Relaxed structures from a DFT study of RuF3 adsorbed on Ru(0001)

They can include metastable forms and reference structures, such as a clean host or a free molecule. Learned potentials proposed many of the starting structures, and made any amorphous part.

A slab (F3Ru65), relaxed in rev-vdW-DF2 with the first 32 atoms held:
68
Lattice="10.8425 0 0 -5.4212 9.3898 0 0 0 22.5" pbc="T T F"
Ru 0 1.565 6
Ru 2.711 1.565 6
Ru 5.421 1.565 6
Ru 8.132 1.565 6
Ru -1.355 3.912 6
Ru 1.355 3.912 6
Ru 4.066 3.912 6
Ru 6.777 3.912 6
Ru -2.711 6.26 6
Ru 0 6.26 6
Ru 2.711 6.26 6
Ru 5.421 6.26 6
Ru -4.066 8.607 6
Ru -1.355 8.607 6
Ru 1.355 8.607 6
Ru 4.066 8.607 6
Ru 1.355 0.783 8.138
Ru 4.066 0.783 8.138
Ru 6.777 0.783 8.138
Ru 9.487 0.783 8.138
Ru 0 3.13 8.138
Ru 2.711 3.13 8.138
Ru 5.421 3.13 8.138
Ru 8.132 3.13 8.138
Ru -1.355 5.477 8.138
Ru 1.355 5.477 8.138
Ru 4.066 5.477 8.138
Ru 6.777 5.477 8.138
Ru -2.711 7.825 8.138
Ru 0 7.825 8.138
Ru 2.711 7.825 8.138
Ru 5.421 7.825 8.138
Ru 0.005 1.565 10.274
Ru 2.712 1.563 10.269
Ru 5.43 1.563 10.269
Ru 8.135 1.563 10.271
Ru -1.347 3.903 10.27
Ru 1.366 3.914 10.261
Ru 4.074 3.905 10.264
Ru 6.777 3.912 10.26
Ru -2.698 6.249 10.284
Ru -0.002 6.25 10.282
Ru 2.717 6.263 10.277
Ru 5.427 6.263 10.277
Ru -4.057 8.6 10.273
Ru -1.35 8.601 10.265
Ru 1.36 8.6 10.272
Ru 4.072 8.589 10.274
Ru 1.381 0.786 12.327
Ru 4.068 0.775 12.327
Ru 6.751 0.782 12.329
Ru 2.706 3.134 12.331
Ru 5.432 3.133 12.334
Ru 1.398 5.5 12.329
Ru 4.067 5.467 12.327
Ru 6.739 5.496 12.328
Ru -2.71 7.829 12.328
Ru 0.007 7.832 12.328
Ru 2.705 7.812 12.329
Ru 5.436 7.813 12.327
Ru 9.486 0.777 12.355
Ru 0.12 3.08 12.384
Ru 8.019 3.077 12.384
Ru -1.353 5.53 12.395
Ru -1.353 3.451 14.241
F 9.496 1.366 14.363
F -1.358 5.439 14.494
F -1.346 3.272 16.107

A slab (F3Ru65), relaxed in rev-vdW-DF2 with the first 32 atoms held:
68
Lattice="10.8425 0 0 -5.4212 9.3898 0 0 0 22.5" pbc="T T F"
Ru 0 1.565 6
Ru 2.711 1.565 6
Ru 5.421 1.565 6
Ru 8.132 1.565 6
Ru -1.355 3.912 6
Ru 1.355 3.912 6
Ru 4.066 3.912 6
Ru 6.777 3.912 6
Ru -2.711 6.26 6
Ru 0 6.26 6
Ru 2.711 6.26 6
Ru 5.421 6.26 6
Ru -4.066 8.607 6
Ru -1.355 8.607 6
Ru 1.355 8.607 6
Ru 4.066 8.607 6
Ru 1.355 0.783 8.138
Ru 4.066 0.783 8.138
Ru 6.777 0.783 8.138
Ru 9.487 0.783 8.138
Ru 0 3.13 8.138
Ru 2.711 3.13 8.138
Ru 5.421 3.13 8.138
Ru 8.132 3.13 8.138
Ru -1.355 5.477 8.138
Ru 1.355 5.477 8.138
Ru 4.066 5.477 8.138
Ru 6.777 5.477 8.138
Ru -2.711 7.825 8.138
Ru 0 7.825 8.138
Ru 2.711 7.825 8.138
Ru 5.421 7.825 8.138
Ru 0.011 1.562 10.249
Ru 1.345 3.922 10.245
Ru 2.713 1.554 10.272
Ru 5.429 1.567 10.28
Ru 8.135 1.561 10.266
Ru -1.342 3.91 10.271
Ru 4.073 3.908 10.276
Ru 6.793 3.916 10.253
Ru 2.725 6.25 10.287
Ru -2.701 6.264 10.279
Ru 0.006 6.264 10.275
Ru 5.418 6.252 10.285
Ru -4.053 8.601 10.282
Ru -1.348 8.598 10.285
Ru 1.363 8.598 10.271
Ru 4.074 8.601 10.265
Ru 1.313 0.799 12.348
Ru 6.797 0.776 12.328
Ru 9.468 0.763 12.311
Ru 0.037 3.105 12.347
Ru 2.64 3.107 12.335
Ru 8.108 3.133 12.32
Ru -1.354 5.469 12.326
Ru 1.327 5.507 12.325
Ru 6.82 5.497 12.328
Ru -2.709 7.806 12.329
Ru 0.019 7.816 12.332
Ru 2.711 7.817 12.326
Ru 5.425 7.816 12.323
Ru 4.083 0.758 12.381
Ru 5.576 3.077 12.387
Ru 4.076 5.547 12.418
F 0.648 1.948 14.071
Ru 4.072 3.335 14.194
F 4.047 1.346 14.514
F 4.064 5.276 14.587
